Relaxed surfaces of Y12Fe5Pb (Immm)

Miller indices refer to the conventional cell with roughly a = 9.1 Å, b = 9.2 Å, c = 9.5 Å. A slab's termination, or an adsorbate's site, needn't be the most stable one. Unless it was free, the lattice is the bulk crystal's, which may come from another functional.

A (100) slab (15 Fe, 3 Pb and 36 Y atoms, net moment 2 μB), relaxed in LDA:
54
Lattice="9.1478 0 0 0 9.6709 0 0 0 28.507" pbc="T T F"
Y 2.727 0 7.94
Y 6.42 0 7.94
Y 4.574 3.111 7.873
Y 4.574 6.56 7.873
Fe 4.574 1.055 9.44
Fe 4.574 8.616 9.44
Y 1.701 2.986 9.53
Y 7.446 2.986 9.53
Y 1.701 6.684 9.53
Y 7.446 6.684 9.53
Pb 0 0 9.571
Fe 3.537 4.835 9.753
Fe 5.611 4.835 9.753
Fe 0 4.835 10.505
Y 4.574 2.947 11.419
Y 4.574 6.724 11.419
Y 2.851 0 11.541
Y 6.297 0 11.541
Y 0 1.895 12.381
Y 1.822 4.835 12.389
Y 7.326 4.835 12.389
Y 0 7.776 12.381
Fe 1.029 0 14.253
Fe 4.574 0 14.253
Fe 8.119 0 14.253
Y 2.801 1.97 14.253
Y 6.347 1.97 14.253
Fe 0 3.795 14.253
Pb 4.574 4.835 14.253
Fe 0 5.876 14.253
Y 2.801 7.701 14.253
Y 6.347 7.701 14.253
Y 0 1.895 16.126
Y 1.822 4.835 16.118
Y 7.326 4.835 16.118
Y 0 7.776 16.126
Y 2.851 0 16.966
Y 6.297 0 16.966
Y 4.574 2.947 17.088
Y 4.574 6.724 17.088
Fe 0 4.835 18.002
Fe 3.537 4.835 18.754
Fe 5.611 4.835 18.754
Pb 0 0 18.936
Y 1.701 2.986 18.977
Y 7.446 2.986 18.977
Y 1.701 6.684 18.977
Y 7.446 6.684 18.977
Fe 4.574 1.055 19.067
Fe 4.574 8.616 19.067
Y 2.727 0 20.567
Y 6.42 0 20.567
Y 4.574 3.111 20.634
Y 4.574 6.56 20.634

A (110) slab (20 Fe, 4 Pb and 48 Y atoms), relaxed in LDA:
72
Lattice="9.6709 0 0 0 13.0099 0 0 0 28.309" pbc="T T F"
Pb 4.835 4.223 8.174
Y 4.835 7.431 8.221
Y 0 0.343 8.299
Y 2.764 11.143 8.636
Y 6.906 11.143 8.636
Y 1.891 4.647 8.89
Y 7.78 4.647 8.89
Y 3.074 1.423 9.555
Y 6.596 1.423 9.555
Fe 4.835 10.261 9.616
Y 1.827 7.897 9.718
Y 7.844 7.897 9.718
Fe 4.835 12.376 10.046
Fe 0 5.774 10.309
Fe 3.778 6.121 10.322
Fe 5.893 6.121 10.322
Fe 1.047 12.913 10.595
Fe 8.624 12.913 10.595
Y 0 2.517 10.911
Y 0 10.376 11.022
Y 4.835 3.697 11.289
Y 4.835 8.529 11.261
Fe 4.835 0.777 11.577
Fe 0 7.375 11.652
Y 3.055 11.581 11.962
Y 6.616 11.581 11.962
Y 1.84 5.222 12.144
Y 7.831 5.222 12.144
Y 2.78 1.776 12.946
Y 6.891 1.776 12.946
Y 1.944 8.469 13.035
Y 7.727 8.469 13.035
Y 4.835 6.154 13.443
Y 0 12.709 13.399
Fe 4.835 3.03 14.126
Pb 0 3.118 14.088
Pb 4.835 9.673 14.221
Fe 0 9.761 14.183
Y 4.835 0.083 14.91
Y 0 6.638 14.866
Y 2.892 4.322 15.274
Y 6.779 4.322 15.274
Y 2.055 11.015 15.363
Y 7.615 11.015 15.363
Y 2.995 7.569 16.165
Y 6.675 7.569 16.165
Y 1.781 1.211 16.347
Y 7.89 1.211 16.347
Fe 4.835 5.416 16.657
Fe 0 12.014 16.732
Y 0 4.263 17.048
Y 0 9.094 17.02
Y 4.835 2.416 17.287
Y 4.835 10.275 17.398
Fe 3.788 12.888 17.714
Fe 5.883 12.888 17.714
Fe 1.058 6.671 17.987
Fe 8.613 6.671 17.987
Fe 4.835 7.017 18
Fe 0 0.416 18.263
Y 3.008 4.895 18.591
Y 6.663 4.895 18.591
Fe 0 2.531 18.694
Y 1.761 11.368 18.754
Y 7.91 11.368 18.754
Y 2.944 8.145 19.419
Y 6.726 8.145 19.419
Y 2.071 1.649 19.673
Y 7.6 1.649 19.673
Y 4.835 12.449 20.01
Y 0 5.36 20.088
Pb 0 8.568 20.135

A (001) slab (15 Fe, 3 Pb and 36 Y atoms, net moment 2.7 μB), relaxed in LDA:
54
Lattice="9.1478 0 0 0 9.2507 0 0 0 29.0279" pbc="T T F"
Y 2.978 0 7.814
Y 6.17 0 7.814
Y 0 1.853 7.925
Y 0 7.398 7.925
Fe 4.574 4.625 8.91
Fe 1.073 0 9.465
Fe 8.075 0 9.465
Pb 0 4.625 9.58
Y 2.872 2.741 9.692
Y 6.276 2.741 9.692
Y 2.872 6.51 9.692
Y 6.276 6.51 9.692
Fe 4.574 0 9.77
Fe 4.574 4.625 10.929
Y 0 1.79 11.498
Y 0 7.461 11.498
Y 2.774 0 11.703
Y 6.374 0 11.703
Y 1.785 4.625 12.493
Y 7.363 4.625 12.493
Y 4.574 2.756 12.728
Y 4.574 6.495 12.728
Fe 0 0 13.487
Pb 4.574 0 14.514
Y 1.681 1.981 14.514
Y 7.467 1.981 14.514
Fe 0 4.625 14.514
Fe 3.523 4.625 14.514
Fe 5.625 4.625 14.514
Y 1.681 7.27 14.514
Y 7.467 7.27 14.514
Fe 0 0 15.541
Y 4.574 2.756 16.3
Y 4.574 6.495 16.3
Y 1.785 4.625 16.535
Y 7.363 4.625 16.535
Y 2.774 0 17.325
Y 6.374 0 17.325
Y 0 1.79 17.53
Y 0 7.461 17.53
Fe 4.574 4.625 18.099
Fe 4.574 0 19.258
Y 2.872 2.741 19.336
Y 6.276 2.741 19.336
Y 2.872 6.51 19.336
Y 6.276 6.51 19.336
Pb 0 4.625 19.448
Fe 1.073 0 19.563
Fe 8.075 0 19.563
Fe 4.574 4.625 20.117
Y 0 1.853 21.103
Y 0 7.398 21.103
Y 2.978 0 21.214
Y 6.17 0 21.214

A (101) slab (10 Fe, 2 Pb and 24 Y atoms, net moment 3.3 μB), relaxed in LDA with the first 11 atoms held:
36
Lattice="8.1053 0 0 2.9431 7.5521 0 0 0 28.6096" pbc="T T F"
Y 7.503 3.071 12.139
Y 5.586 5.876 12.139
Y 10.504 7.18 12.803
Fe 8.282 5.661 12.863
Pb 2.149 1.469 13.569
Y 4.842 3.31 14.335
Fe 7.064 4.829 14.275
Y 9.761 4.614 14.998
Y 7.843 7.419 14.998
Y 7.577 1.791 15.509
Y 4.42 6.409 15.509
Y 10.703 7.316 7.694
Y 4.594 1.066 8.53
Y 2.662 3.894 8.53
Y 7.224 2.914 8.812
Y 5.338 5.673 8.812
Fe 6.997 0.551 10.008
Fe 3.054 6.319 10.008
Fe 4.912 3.358 10.075
Y 1.592 1.088 10.298
Y 8.435 5.766 10.256
Y 4.826 1.13 11.705
Y 2.806 4.086 11.705
Y 2.69 1.839 16.753
Fe 5.511 2.068 16.938
Fe 3.928 4.384 16.938
Y 6.805 4.651 16.887
Fe 10.264 7.016 17.104
Y 4.941 0.033 18.559
Fe 4.835 3.305 18.551
Y 1.825 4.592 18.559
Y 7.729 1.836 18.779
Y 4.518 6.534 18.779
Fe 3.053 2.087 19.162
Pb 6.777 4.632 20.045
Y 4.277 2.924 21.025
